Relaxed crystal structures

K2MgF4 (Fd-3m), relaxed in r2SCAN:
{"group": "Fd-3m", "origin": 2, "cell": {"a": 9.87}, "sites": [["Mg", "8a", 0.125, 0.125, 0.125], ["K", "16d", 0.5, 0.5, 0.5], ["F", "32e", 0.2356, 0.2356, 0.2356]]}

KMgAsO3 (P213), relaxed in r2SCAN:
{"group": "P2_13", "cell": {"a": 7.116}, "sites": [["K", "4a", 0.1323, 0.1323, 0.1323], ["Mg", "4a", 0.8681, 0.8681, 0.8681], ["As", "4a", 0.4712, 0.4712, 0.4712], ["O", "12b", 0.4115, 0.2435, 0.5474]]}

KMgBS3 (P213), relaxed in r2SCAN:
{"group": "P2_13", "cell": {"a": 8.323}, "sites": [["K", "4a", 0.1243, 0.1243, 0.1243], ["Mg", "4a", 0.8522, 0.8522, 0.8522], ["B", "4a", 0.4214, 0.4214, 0.4214], ["S", "12b", 0.438, 0.2569, 0.5633]]}

KAgMg2F6 (I-42m), relaxed in r2SCAN:
{"group": "I-42m", "cell": {"a": 5.558, "c": 7.93}, "sites": [["Ag", "2a", 0, 0, 0], ["K", "2b", 0, 0, 0.5], ["Mg", "4d", 0, 0.5, 0.25], ["F", "4c", 0, 0.5, 0], ["F", "8i", 0.2192, 0.2192, 0.2408]]}

K4Mg4H3F9 (Pm-3n), relaxed in r2SCAN:
{"group": "Pm-3n", "cell": {"a": 7.974}, "sites": [["K", "8e", 0.25, 0.25, 0.25], ["Mg", "2a", 0, 0, 0], ["Mg", "6b", 0, 0.5, 0.5], ["H", "6c", 0.25, 0, 0.5], ["F", "6d", 0.25, 0.5, 0], ["F", "12f", 0.2499, 0, 0]]}

CsKMg2F6 (P63/mmc), relaxed in r2SCAN:
{"group": "P6_3/mmc", "cell": {"a": 5.91, "c": 9.765}, "sites": [["K", "2a", 0, 0, 0], ["Cs", "2c", "1/3", "2/3", 0.25], ["Mg", "4f", "1/3", "2/3", 0.6098], ["F", "6g", 0.5, 0, 0], ["F", "6h", 0.8118, 0.6236, 0.25]]}

CsKMg2F6 (Pm-3m), relaxed in r2SCAN:
{"group": "Pm-3m", "cell": {"a": 8.186}, "sites": [["Cs", "1a", 0, 0, 0], ["Cs", "3d", 0.5, 0, 0], ["K", "3c", 0, 0.5, 0.5], ["K", "1b", 0.5, 0.5, 0.5], ["Mg", "8g", 0.2548, 0.2548, 0.2548], ["F", "12i", 0, 0.258, 0.258], ["F", "12j", 0.5, 0.2572, 0.2572]]}
